Relaxed surfaces of SrPd3Bi2 (C2/m)

Miller indices refer to the conventional cell with roughly a = 17.6 Å, b = 4.5 Å, c = 10.8 Å, beta = 106.3°. A slab's termination, or an adsorbate's site, needn't be the most stable one. Unless it was free, the lattice is the bulk crystal's, which may come from another functional.

A (100) slab (12 Bi, 18 Pd and 6 Sr atoms), relaxed in r2SCAN with the first 17 atoms held:
36
Lattice="4.5078 0 0 0 10.9035 0 0 0 30.9712" pbc="T T F"
Bi 0 10.716 11.924
Pd 0 7.966 11.969
Pd 2.254 5.243 13.533
Bi 2.254 2.493 13.578
Sr 2.254 9.284 14.313
Pd 0 1.062 14.378
Bi 0 6.621 14.399
Pd 0 3.842 14.75
Pd 2.254 6.129 16.221
Bi 0 10.549 16.69
Sr 2.254 2.305 17.012
Pd 0 7.757 17.012
Bi 0 4.965 17.333
Pd 2.254 9.386 17.802
Pd 0 0.769 19.273
Pd 0 3.549 19.645
Sr 2.254 6.23 19.71
Bi 2.254 8.066 8.048
Pd 0 4.017 8.277
Bi 2.254 2.555 8.551
Sr 0 10.776 8.613
Pd 2.254 5.384 8.737
Pd 0 7.034 9.308
Pd 2.254 9.352 10.603
Pd 2.254 1.25 11.017
Bi 2.254 6.624 11.149
Sr 0 3.81 11.192
Bi 0 8.899 19.64
Bi 2.254 2.03 20.335
Pd 2.254 10.149 20.577
Bi 0 4.826 22.221
Pd 0 7.743 22.157
Sr 0 0.775 22.628
Pd 2.254 3.348 22.615
Pd 2.254 6.221 22.852
Bi 2.254 8.953 23.101

A (100) slab (12 Bi, 18 Pd and 6 Sr atoms), relaxed in r2SCAN with the first 18 atoms held:
36
Lattice="4.5078 0 0 0 10.9035 0 0 0 30.9712" pbc="T T F"
Bi 2.254 8.066 6.798
Pd 0 4.017 7.027
Bi 2.254 2.555 7.301
Sr 0 10.776 7.363
Pd 2.254 5.384 7.487
Pd 0 7.034 8.058
Pd 2.254 9.352 9.353
Pd 2.254 1.25 9.767
Sr 0 3.81 9.942
Bi 2.254 6.624 9.899
Pd 0 7.966 10.719
Bi 0 10.716 10.674
Bi 2.254 2.493 12.328
Pd 2.254 5.243 12.283
Pd 0 1.062 13.128
Bi 0 6.621 13.149
Sr 2.254 9.284 13.063
Pd 0 3.842 13.5
Pd 2.254 5.882 14.99
Bi 0 10.412 15.324
Sr 2.254 2.307 15.645
Pd 0 7.674 15.834
Bi 0 4.89 16.236
Pd 2.254 10.049 16.907
Pd 0 0.874 17.776
Sr 2.254 6.405 18.376
Bi 0 9.047 18.37
Pd 0 3.686 18.823
Bi 2.254 1.901 18.962
Pd 2.254 10.034 19.792
Pd 2.254 3.948 20.703
Bi 0 5.339 21.123
Pd 0 8.453 21.064
Sr 0 1.042 21.338
Pd 2.254 6.788 21.477
Bi 2.254 9.35 22.415

A (100) slab (12 Bi, 18 Pd and 6 Sr atoms), relaxed in r2SCAN with the first 18 atoms held:
36
Lattice="4.5078 0 0 0 10.9035 0 0 0 30.9712" pbc="T T F"
Bi 2.254 8.953 6.62
Pd 2.254 6.221 6.869
Sr 0 0.775 7.093
Pd 2.254 3.348 7.107
Bi 0 4.826 7.5
Pd 0 7.743 7.564
Pd 2.254 10.149 9.145
Bi 2.254 2.03 9.386
Sr 2.254 6.23 10.011
Pd 0 3.549 10.076
Bi 0 8.899 10.081
Pd 0 0.769 10.448
Pd 2.254 9.386 11.919
Bi 0 4.965 12.388
Sr 2.254 2.305 12.71
Pd 0 7.757 12.71
Bi 0 10.549 13.031
Pd 2.254 6.129 13.5
Pd 0 3.833 14.973
Pd 0 1.08 15.31
Bi 0 6.624 15.338
Sr 2.254 9.294 15.385
Pd 2.254 5.181 16.136
Bi 2.254 2.437 16.184
Pd 0 8.059 17.747
Bi 0 10.764 17.759
Sr 0 3.829 18.529
Bi 2.254 6.644 18.497
Pd 2.254 1.253 18.749
Pd 2.254 9.367 19.104
Pd 0 7.06 20.371
Pd 2.254 5.42 20.929
Sr 0 10.812 21.084
Bi 2.254 2.602 21.185
Pd 0 4.075 21.44
Bi 2.254 8.09 21.636

A (100) slab with O added as an adsorbate (24 Bi, 1 O, 36 Pd and 12 Sr atoms), relaxed in r2SCAN with the first 36 atoms held:
73
Lattice="9.0157 0 0 0 10.9035 0 0 0 30.9712" pbc="T T F"
Bi 2.254 8.066 6.798
Bi 6.762 8.066 6.798
Pd 0 4.017 7.027
Pd 4.508 4.017 7.027
Bi 2.254 2.555 7.301
Bi 6.762 2.555 7.301
Sr 0 10.776 7.363
Sr 4.508 10.776 7.363
Pd 2.254 5.384 7.487
Pd 6.762 5.384 7.487
Pd 0 7.034 8.058
Pd 4.508 7.034 8.058
Pd 2.254 9.352 9.353
Pd 6.762 9.352 9.353
Pd 2.254 1.25 9.767
Pd 6.762 1.25 9.767
Sr 0 3.81 9.942
Sr 4.508 3.81 9.942
Bi 2.254 6.624 9.899
Bi 6.762 6.624 9.899
Pd 0 7.966 10.719
Pd 4.508 7.966 10.719
Bi 0 10.716 10.674
Bi 4.508 10.716 10.674
Bi 2.254 2.493 12.328
Bi 6.762 2.493 12.328
Pd 2.254 5.243 12.283
Pd 6.762 5.243 12.283
Pd 0 1.062 13.128
Pd 4.508 1.062 13.128
Bi 0 6.621 13.149
Bi 4.508 6.621 13.149
Sr 2.254 9.284 13.063
Sr 6.762 9.284 13.063
Pd 0 3.842 13.5
Pd 4.508 3.842 13.5
Pd 2.254 5.849 14.963
Pd 6.762 6.024 14.96
Bi 0.017 10.455 15.36
Bi 4.491 10.455 15.36
Sr 2.254 2.347 15.639
Sr 6.762 2.295 15.698
Pd 0.045 7.719 15.821
Pd 4.463 7.719 15.821
Bi 4.556 4.904 16.189
Bi 8.968 4.904 16.189
Pd 6.762 10.162 16.915
Pd 2.254 10.073 16.95
Pd 4.531 0.903 17.85
Pd 8.992 0.903 17.85
Sr 2.254 6.471 18.13
Sr 6.762 6.474 18.313
Bi 4.544 9.088 18.429
Bi 8.979 9.088 18.429
Pd 4.526 3.769 18.809
Pd 8.998 3.769 18.809
Bi 2.254 1.99 18.922
Bi 6.762 1.983 19.094
Pd 2.254 9.67 19.825
Pd 6.762 10.176 19.815
Pd 2.254 4.181 20.537
Pd 6.762 4.175 20.632
Pd 2.254 7.04 21.012
Bi 0.001 5.518 21.089
Bi 4.507 5.518 21.089
Pd 4.52 8.692 21.198
Pd 9.003 8.692 21.198
Pd 6.762 7.001 21.425
Sr 0.249 1.173 21.543
Sr 4.259 1.173 21.543
O 2.254 0.618 22.53
Bi 6.762 9.567 22.482
Bi 2.254 9.347 22.657

A (100) slab with O added as an adsorbate (24 Bi, 1 O, 36 Pd and 12 Sr atoms), relaxed in r2SCAN with the first 36 atoms held:
73
Lattice="9.0157 0 0 0 10.9035 0 0 0 30.9712" pbc="T T F"
Bi 2.254 8.953 6.62
Bi 6.762 8.953 6.62
Pd 2.254 6.221 6.869
Pd 6.762 6.221 6.869
Sr 0 0.775 7.093
Sr 4.508 0.775 7.093
Pd 2.254 3.348 7.107
Pd 6.762 3.348 7.107
Bi 0 4.826 7.5
Bi 4.508 4.826 7.5
Pd 0 7.743 7.564
Pd 4.508 7.743 7.564
Pd 2.254 10.149 9.145
Pd 6.762 10.149 9.145
Bi 2.254 2.03 9.386
Bi 6.762 2.03 9.386
Sr 2.254 6.23 10.011
Sr 6.762 6.23 10.011
Pd 0 3.549 10.076
Pd 4.508 3.549 10.076
Bi 0 8.899 10.081
Bi 4.508 8.899 10.081
Pd 0 0.769 10.448
Pd 4.508 0.769 10.448
Pd 2.254 9.386 11.919
Pd 6.762 9.386 11.919
Bi 0 4.965 12.388
Bi 4.508 4.965 12.388
Sr 2.254 2.305 12.71
Sr 6.762 2.305 12.71
Pd 0 7.757 12.71
Pd 4.508 7.757 12.71
Bi 0 10.549 13.031
Bi 4.508 10.549 13.031
Pd 2.254 6.129 13.5
Pd 6.762 6.129 13.5
Pd 4.537 3.836 14.978
Pd 8.986 3.836 14.978
Pd 0.001 1.066 15.318
Pd 4.506 1.066 15.318
Sr 6.762 9.257 15.34
Bi 0.009 6.61 15.363
Bi 4.499 6.61 15.363
Sr 2.254 9.248 15.375
Bi 6.762 2.456 16.142
Pd 2.254 5.155 16.129
Bi 2.254 2.442 16.172
Pd 6.762 5.234 16.201
Bi 0.058 10.739 17.754
Bi 4.45 10.739 17.754
Pd 0.078 7.996 17.858
Pd 4.43 7.996 17.858
Pd 6.762 9.421 18.444
Sr 0.004 3.783 18.55
Sr 4.504 3.783 18.55
Bi 2.254 6.535 18.56
Bi 6.762 6.701 18.561
Pd 2.254 1.18 18.737
Pd 6.762 1.277 18.658
Pd 2.254 9.283 19.203
Pd 4.576 6.771 20.519
Pd 8.947 6.771 20.519
Pd 6.762 5.072 20.701
Pd 2.254 5.158 20.939
Sr 4.756 10.313 21.108
Sr 8.768 10.313 21.108
Bi 2.254 2.356 21.197
Bi 6.762 2.389 21.154
Pd 0.006 3.826 21.507
Pd 4.502 3.826 21.507
Bi 2.254 7.842 21.654
O 6.762 9.438 21.8
Bi 6.762 7.333 22.231

A (100) slab with O2H added as an adsorbate (24 Bi, 1 H, 2 O, 36 Pd and 12 Sr atoms), relaxed in r2SCAN with the first 36 atoms held:
75
Lattice="9.0157 0 0 0 10.9035 0 0 0 30.9712" pbc="T T F"
Bi 2.254 8.066 6.798
Bi 6.762 8.066 6.798
Pd 0 4.017 7.027
Pd 4.508 4.017 7.027
Bi 2.254 2.555 7.301
Bi 6.762 2.555 7.301
Sr 0 10.776 7.363
Sr 4.508 10.776 7.363
Pd 2.254 5.384 7.487
Pd 6.762 5.384 7.487
Pd 0 7.034 8.058
Pd 4.508 7.034 8.058
Pd 2.254 9.352 9.353
Pd 6.762 9.352 9.353
Pd 2.254 1.25 9.767
Pd 6.762 1.25 9.767
Sr 0 3.81 9.942
Sr 4.508 3.81 9.942
Bi 2.254 6.624 9.899
Bi 6.762 6.624 9.899
Pd 0 7.966 10.719
Pd 4.508 7.966 10.719
Bi 0 10.716 10.674
Bi 4.508 10.716 10.674
Bi 2.254 2.493 12.328
Bi 6.762 2.493 12.328
Pd 2.254 5.243 12.283
Pd 6.762 5.243 12.283
Pd 0 1.062 13.128
Pd 4.508 1.062 13.128
Bi 0 6.621 13.149
Bi 4.508 6.621 13.149
Sr 2.254 9.284 13.063
Sr 6.762 9.284 13.063
Pd 0 3.842 13.5
Pd 4.508 3.842 13.5
Pd 2.255 5.902 14.981
Pd 6.76 5.867 14.976
Bi 0.014 10.416 15.328
Bi 4.493 10.421 15.331
Sr 2.253 2.317 15.637
Sr 6.761 2.296 15.702
Pd 4.554 7.683 15.834
Pd 8.966 7.681 15.833
Bi 0.001 4.889 16.218
Bi 4.506 4.885 16.218
Pd 6.761 10.03 16.882
Pd 2.254 10.1 16.948
Pd 4.557 0.875 17.79
Pd 8.962 0.873 17.773
Sr 6.753 6.436 18.327
Sr 2.262 6.466 18.284
Bi 0.003 9.069 18.384
Bi 4.507 9.073 18.388
Pd 4.545 3.665 18.79
Pd 8.983 3.676 18.789
Bi 2.242 1.849 18.92
Bi 6.771 1.852 19.1
Pd 2.254 10.009 19.849
Pd 6.766 10.015 19.792
Pd 2.253 4.074 20.481
Pd 6.775 4.003 20.681
Bi 9.002 5.427 21.044
Bi 4.526 5.364 21.089
Pd 0 8.486 21.08
Pd 4.517 8.518 21.086
Pd 2.275 6.791 21.372
Pd 6.745 6.861 21.438
Sr 4.3 1.243 21.581
Sr 0.217 1.271 21.675
Bi 6.775 9.417 22.418
Bi 2.253 9.242 22.458
O 2.286 1.505 22.834
H 1.9 3.411 22.782
O 1.526 2.671 23.313

A (100) slab with O2H added as an adsorbate (24 Bi, 1 H, 2 O, 36 Pd and 12 Sr atoms), relaxed in r2SCAN with the first 36 atoms held:
75
Lattice="9.0157 0 0 0 10.9035 0 0 0 30.9712" pbc="T T F"
Bi 2.254 8.953 6.62
Bi 6.762 8.953 6.62
Pd 2.254 6.221 6.869
Pd 6.762 6.221 6.869
Sr 0 0.775 7.093
Sr 4.508 0.775 7.093
Pd 2.254 3.348 7.107
Pd 6.762 3.348 7.107
Bi 0 4.826 7.5
Bi 4.508 4.826 7.5
Pd 0 7.743 7.564
Pd 4.508 7.743 7.564
Pd 2.254 10.149 9.145
Pd 6.762 10.149 9.145
Bi 2.254 2.03 9.386
Bi 6.762 2.03 9.386
Sr 2.254 6.23 10.011
Sr 6.762 6.23 10.011
Pd 0 3.549 10.076
Pd 4.508 3.549 10.076
Bi 0 8.899 10.081
Bi 4.508 8.899 10.081
Pd 0 0.769 10.448
Pd 4.508 0.769 10.448
Pd 2.254 9.386 11.919
Pd 6.762 9.386 11.919
Bi 0 4.965 12.388
Bi 4.508 4.965 12.388
Sr 2.254 2.305 12.71
Sr 6.762 2.305 12.71
Pd 0 7.757 12.71
Pd 4.508 7.757 12.71
Bi 0 10.549 13.031
Bi 4.508 10.549 13.031
Pd 2.254 6.129 13.5
Pd 6.762 6.129 13.5
Pd 4.505 3.773 14.94
Pd 0.006 3.783 14.973
Bi 0.002 6.585 15.327
Bi 4.506 6.579 15.282
Pd 0.003 0.994 15.4
Pd 4.507 1.015 15.409
Sr 2.238 9.305 15.423
Sr 6.77 9.301 15.418
Pd 6.764 5.131 16.117
Pd 2.256 5.151 16.136
Bi 2.236 2.389 16.184
Bi 6.783 2.371 16.181
Pd 4.475 8.057 17.542
Pd 9.011 8.065 17.63
Bi 4.508 10.727 17.927
Bi 8.994 10.782 17.985
Sr 4.504 3.866 18.273
Sr 0.03 3.777 18.525
Bi 6.734 6.678 18.523
Bi 2.25 6.694 18.576
Pd 2.296 1.333 18.831
Pd 6.705 1.357 18.86
Pd 2.207 9.42 19.211
Pd 6.761 9.376 19.165
Pd 4.468 7.822 20.227
Pd 8.98 7.859 20.348
Pd 7.637 5.471 20.85
Pd 4.494 5.042 20.986
Pd 1.553 5.523 20.963
Bi 2.595 2.95 21.081
Bi 6.427 3.058 21.08
Sr 4.662 0.001 21.321
Sr 8.843 0.144 21.412
Pd 0.028 3.359 21.737
Bi 6.645 7.793 21.783
Bi 2.259 8.084 21.795
O 6.729 10.735 22.505
H 7.185 1.45 23.449
O 7.496 0.528 23.543

A (100) slab (24 Bi, 36 Pd and 12 Sr atoms), relaxed in r2SCAN with the first 36 atoms held:
72
Lattice="9.0157 0 0 0 10.9035 0 0 0 30.9712" pbc="T T F"
Bi 2.254 8.066 6.798
Bi 6.762 8.066 6.798
Pd 0 4.017 7.027
Pd 4.508 4.017 7.027
Bi 2.254 2.555 7.301
Bi 6.762 2.555 7.301
Sr 0 10.776 7.363
Sr 4.508 10.776 7.363
Pd 2.254 5.384 7.487
Pd 6.762 5.384 7.487
Pd 0 7.034 8.058
Pd 4.508 7.034 8.058
Pd 2.254 9.352 9.353
Pd 6.762 9.352 9.353
Pd 2.254 1.25 9.767
Pd 6.762 1.25 9.767
Sr 0 3.81 9.942
Sr 4.508 3.81 9.942
Bi 2.254 6.624 9.899
Bi 6.762 6.624 9.899
Pd 0 7.966 10.719
Pd 4.508 7.966 10.719
Bi 0 10.716 10.674
Bi 4.508 10.716 10.674
Bi 2.254 2.493 12.328
Bi 6.762 2.493 12.328
Pd 2.254 5.243 12.283
Pd 6.762 5.243 12.283
Pd 0 1.062 13.128
Pd 4.508 1.062 13.128
Bi 0 6.621 13.149
Bi 4.508 6.621 13.149
Sr 2.254 9.284 13.063
Sr 6.762 9.284 13.063
Pd 0 3.842 13.5
Pd 4.508 3.842 13.5
Pd 2.255 5.873 14.984
Pd 6.761 5.854 14.987
Bi 0.001 10.417 15.331
Bi 4.506 10.416 15.331
Sr 2.254 2.309 15.646
Sr 6.763 2.306 15.649
Pd 4.52 7.675 15.835
Pd 9.004 7.675 15.832
Bi 0.005 4.894 16.239
Bi 4.505 4.893 16.24
Pd 2.255 10.077 16.925
Pd 6.762 10.062 16.918
Pd 4.513 0.878 17.79
Pd 9.014 0.878 17.79
Sr 2.255 6.421 18.366
Sr 6.762 6.421 18.361
Bi 0.003 9.055 18.372
Bi 4.507 9.057 18.377
Pd 0.001 3.703 18.83
Pd 4.511 3.698 18.832
Bi 2.255 1.913 18.965
Bi 6.765 1.912 18.97
Pd 2.252 10.045 19.807
Pd 6.766 10.042 19.803
Pd 2.252 3.968 20.707
Pd 6.766 3.968 20.704
Bi 0.002 5.369 21.129
Bi 4.508 5.354 21.134
Pd 0.003 8.487 21.076
Pd 4.509 8.501 21.085
Sr 0.003 1.072 21.358
Sr 4.509 1.053 21.35
Pd 2.262 6.827 21.46
Pd 6.757 6.823 21.451
Bi 2.249 9.379 22.441
Bi 6.771 9.374 22.434
